Relaxed structures from a DFT study of Mn on Cu's site in Cu (Fm-3m)

They can include metastable forms and reference structures, such as a clean host or a free molecule. Learned potentials proposed many of the starting structures, and made any amorphous part.

A periodic cell (Cu107Mn, net moment 3.9 μB), relaxed in PBEsol:
108
Lattice="0 0 10.6901 10.6901 0 0 0 10.6901 0" pbc="T T T"
Cu 0 0 0
Cu 3.564 0 0
Mn 7.127 0 0
Cu 1.782 1.782 0
Cu 5.333 1.794 0
Cu 8.921 1.794 0
Cu 0.006 3.569 0
Cu 3.557 3.569 0
Cu 7.127 3.563 0
Cu 1.782 5.345 0
Cu 5.345 5.345 0
Cu 8.908 5.345 0
Cu 0.006 7.121 0
Cu 3.557 7.121 0
Cu 7.127 7.127 0
Cu 1.782 8.909 0
Cu 5.333 8.896 0
Cu 8.921 8.896 0
Cu 1.782 0 1.782
Cu 5.333 0 1.794
Cu 8.921 0 1.794
Cu 0.004 1.784 1.784
Cu 3.559 1.784 1.784
Cu 7.127 1.794 1.794
Cu 1.782 3.565 1.783
Cu 5.342 3.567 1.784
Cu 8.911 3.567 1.784
Cu 0.001 5.345 1.783
Cu 3.562 5.345 1.783
Cu 7.127 5.345 1.782
Cu 1.782 7.125 1.783
Cu 5.342 7.123 1.784
Cu 8.911 7.123 1.784
Cu 0.004 8.906 1.784
Cu 3.559 8.906 1.784
Cu 7.127 8.896 1.794
Cu 0.006 0 3.569
Cu 3.557 0 3.569
Cu 7.127 0 3.563
Cu 1.782 1.783 3.565
Cu 5.342 1.784 3.567
Cu 8.911 1.784 3.567
Cu 0.001 3.565 3.565
Cu 3.562 3.565 3.565
Cu 7.127 3.569 3.569
Cu 1.782 5.345 3.564
Cu 5.344 5.345 3.565
Cu 8.91 5.345 3.565
Cu 0.001 7.125 3.565
Cu 3.562 7.125 3.565
Cu 7.127 7.121 3.569
Cu 1.782 8.907 3.565
Cu 5.342 8.906 3.567
Cu 8.911 8.906 3.567
Cu 1.782 0 5.345
Cu 5.345 0 5.345
Cu 8.908 0 5.345
Cu 0.001 1.783 5.345
Cu 3.562 1.783 5.345
Cu 7.127 1.782 5.345
Cu 1.782 3.564 5.345
Cu 5.344 3.565 5.345
Cu 8.91 3.565 5.345
Cu 0.001 5.345 5.345
Cu 3.562 5.345 5.345
Cu 7.127 5.345 5.345
Cu 1.782 7.126 5.345
Cu 5.344 7.125 5.345
Cu 8.91 7.125 5.345
Cu 0.001 8.907 5.345
Cu 3.562 8.907 5.345
Cu 7.127 8.909 5.345
Cu 0.006 0 7.121
Cu 3.557 0 7.121
Cu 7.127 0 7.127
Cu 1.782 1.783 7.125
Cu 5.342 1.784 7.123
Cu 8.911 1.784 7.123
Cu 0.001 3.565 7.125
Cu 3.562 3.565 7.125
Cu 7.127 3.569 7.121
Cu 1.782 5.345 7.126
Cu 5.344 5.345 7.125
Cu 8.91 5.345 7.125
Cu 0.001 7.125 7.125
Cu 3.562 7.125 7.125
Cu 7.127 7.121 7.121
Cu 1.782 8.907 7.125
Cu 5.342 8.906 7.123
Cu 8.911 8.906 7.123
Cu 1.782 0 8.909
Cu 5.333 0 8.896
Cu 8.921 0 8.896
Cu 0.004 1.784 8.906
Cu 3.559 1.784 8.906
Cu 7.127 1.794 8.896
Cu 1.782 3.565 8.907
Cu 5.342 3.567 8.906
Cu 8.911 3.567 8.906
Cu 0.001 5.345 8.907
Cu 3.562 5.345 8.907
Cu 7.127 5.345 8.909
Cu 1.782 7.125 8.907
Cu 5.342 7.123 8.906
Cu 8.911 7.123 8.906
Cu 0.004 8.906 8.906
Cu 3.559 8.906 8.906
Cu 7.127 8.896 8.896

A periodic cell (Cu107Mn, net moment 4.3 μB), relaxed in r2SCAN:
108
Lattice="0 0 10.7273 10.7273 0 0 0 10.7273 0" pbc="T T T"
Cu 3.579 0 0
Mn 7.152 0 0
Cu 10.724 0 0
Cu 1.788 1.787 0
Cu 5.342 1.81 0
Cu 8.961 1.81 0
Cu 0.009 3.585 0
Cu 3.567 3.585 0
Cu 7.152 3.573 0
Cu 1.788 5.364 0
Cu 5.364 5.364 0
Cu 8.939 5.364 0
Cu 0.009 7.142 0
Cu 3.567 7.142 0
Cu 7.152 7.155 0
Cu 1.788 8.94 0
Cu 5.342 8.917 0
Cu 8.961 8.917 0
Cu 1.788 0 1.787
Cu 5.342 0 1.81
Cu 8.961 0 1.81
Cu 0.006 1.792 1.792
Cu 3.57 1.792 1.792
Cu 7.152 1.81 1.81
Cu 1.788 3.578 1.79
Cu 5.359 3.582 1.792
Cu 8.944 3.582 1.792
Cu 0.002 5.364 1.79
Cu 3.573 5.364 1.79
Cu 7.152 5.364 1.787
Cu 1.788 7.149 1.79
Cu 5.359 7.145 1.792
Cu 8.944 7.145 1.792
Cu 0.006 8.935 1.792
Cu 3.57 8.935 1.792
Cu 7.152 8.917 1.81
Cu 0.009 0 3.585
Cu 3.567 0 3.585
Cu 7.152 0 3.573
Cu 1.788 1.79 3.578
Cu 5.359 1.792 3.582
Cu 8.944 1.792 3.582
Cu 0.002 3.578 3.578
Cu 3.573 3.578 3.578
Cu 7.152 3.585 3.585
Cu 1.788 5.364 3.577
Cu 5.361 5.364 3.578
Cu 8.942 5.364 3.578
Cu 0.002 7.149 3.578
Cu 3.573 7.149 3.578
Cu 7.152 7.142 3.585
Cu 1.788 8.937 3.578
Cu 5.359 8.935 3.582
Cu 8.944 8.935 3.582
Cu 1.788 0 5.364
Cu 5.364 0 5.364
Cu 8.939 0 5.364
Cu 0.002 1.79 5.364
Cu 3.573 1.79 5.364
Cu 7.152 1.787 5.364
Cu 1.788 3.577 5.364
Cu 5.361 3.578 5.364
Cu 8.942 3.578 5.364
Cu 0.002 5.364 5.364
Cu 3.574 5.364 5.364
Cu 7.152 5.364 5.364
Cu 1.788 7.15 5.364
Cu 5.361 7.149 5.364
Cu 8.942 7.149 5.364
Cu 0.002 8.937 5.364
Cu 3.573 8.937 5.364
Cu 7.152 8.94 5.364
Cu 0.009 0 7.142
Cu 3.567 0 7.142
Cu 1.788 1.79 7.149
Cu 5.359 1.792 7.145
Cu 8.944 1.792 7.145
Cu 0.002 3.578 7.149
Cu 3.573 3.578 7.149
Cu 7.152 3.585 7.142
Cu 1.788 5.364 7.15
Cu 5.361 5.364 7.149
Cu 8.942 5.364 7.149
Cu 0.002 7.149 7.149
Cu 3.573 7.149 7.149
Cu 7.152 7.142 7.142
Cu 1.788 8.937 7.149
Cu 5.359 8.935 7.145
Cu 8.944 8.935 7.145
Cu 7.152 0 7.155
Cu 1.788 0 8.94
Cu 5.342 0 8.917
Cu 8.961 0 8.917
Cu 0.006 1.792 8.935
Cu 3.57 1.792 8.935
Cu 7.152 1.81 8.917
Cu 1.788 3.578 8.937
Cu 5.359 3.582 8.935
Cu 8.944 3.582 8.935
Cu 0.002 5.364 8.937
Cu 3.573 5.364 8.937
Cu 7.152 5.364 8.94
Cu 1.788 7.149 8.937
Cu 5.359 7.145 8.935
Cu 8.944 7.145 8.935
Cu 0.006 8.935 8.935
Cu 3.57 8.935 8.935
Cu 7.152 8.917 8.917

A periodic cell (Cu107Mn, net moment 4.1 μB), relaxed in RPBE:
108
Lattice="0 0 11.0189 11.0189 0 0 0 11.0189 0" pbc="T T T"
Cu 3.675 0 0
Mn 7.346 0 0
Cu 11.017 0 0
Cu 1.836 1.836 0
Cu 5.494 1.852 0
Cu 9.197 1.852 0
Cu 0.007 3.68 0
Cu 3.666 3.68 0
Cu 7.346 3.671 0
Cu 1.836 5.509 0
Cu 5.51 5.509 0
Cu 9.182 5.509 0
Cu 0.007 7.339 0
Cu 3.666 7.339 0
Cu 7.346 7.348 0
Cu 1.836 9.183 0
Cu 5.494 9.167 0
Cu 9.197 9.167 0
Cu 1.836 0 1.836
Cu 0.005 1.84 1.84
Cu 3.668 1.84 1.84
Cu 1.836 3.675 1.838
Cu 5.506 3.678 1.84
Cu 9.186 3.678 1.84
Cu 0.002 5.509 1.838
Cu 3.671 5.509 1.838
Cu 7.346 5.509 1.836
Cu 1.836 7.344 1.838
Cu 5.506 7.341 1.84
Cu 9.186 7.341 1.84
Cu 0.005 9.179 1.84
Cu 3.668 9.179 1.84
Cu 5.494 0 1.852
Cu 9.197 0 1.852
Cu 7.346 1.852 1.852
Cu 7.346 9.167 1.852
Cu 0.007 0 3.68
Cu 3.666 0 3.68
Cu 7.346 0 3.671
Cu 1.836 1.838 3.675
Cu 5.506 1.84 3.678
Cu 9.186 1.84 3.678
Cu 0.002 3.675 3.675
Cu 3.671 3.675 3.675
Cu 7.346 3.68 3.68
Cu 1.836 5.509 3.674
Cu 5.508 5.509 3.675
Cu 9.184 5.509 3.675
Cu 0.002 7.344 3.675
Cu 3.671 7.344 3.675
Cu 7.346 7.339 3.68
Cu 1.836 9.181 3.675
Cu 5.506 9.179 3.678
Cu 9.186 9.179 3.678
Cu 1.836 0 5.509
Cu 5.51 0 5.509
Cu 9.182 0 5.509
Cu 0.002 1.838 5.509
Cu 3.671 1.838 5.509
Cu 7.346 1.836 5.509
Cu 1.836 3.674 5.509
Cu 5.508 3.675 5.509
Cu 9.184 3.675 5.509
Cu 0.001 5.509 5.509
Cu 3.672 5.509 5.509
Cu 7.346 5.509 5.509
Cu 1.836 7.345 5.509
Cu 5.508 7.344 5.509
Cu 9.184 7.344 5.509
Cu 0.002 9.181 5.509
Cu 3.671 9.181 5.509
Cu 7.346 9.183 5.509
Cu 0.007 0 7.339
Cu 3.666 0 7.339
Cu 7.346 0 7.348
Cu 1.836 1.838 7.344
Cu 5.506 1.84 7.341
Cu 9.186 1.84 7.341
Cu 0.002 3.675 7.344
Cu 3.671 3.675 7.344
Cu 7.346 3.68 7.339
Cu 1.836 5.509 7.345
Cu 5.508 5.509 7.344
Cu 9.184 5.509 7.344
Cu 0.002 7.344 7.344
Cu 3.671 7.344 7.344
Cu 7.346 7.339 7.339
Cu 1.836 9.181 7.344
Cu 5.506 9.179 7.341
Cu 9.186 9.179 7.341
Cu 1.836 0 9.183
Cu 5.494 0 9.167
Cu 9.197 0 9.167
Cu 0.005 1.84 9.179
Cu 3.668 1.84 9.179
Cu 7.346 1.852 9.167
Cu 1.836 3.675 9.181
Cu 5.506 3.678 9.179
Cu 9.186 3.678 9.179
Cu 0.002 5.509 9.181
Cu 3.671 5.509 9.181
Cu 7.346 5.509 9.183
Cu 1.836 7.344 9.181
Cu 5.506 7.341 9.179
Cu 9.186 7.341 9.179
Cu 0.005 9.179 9.179
Cu 3.668 9.179 9.179
Cu 7.346 9.167 9.167
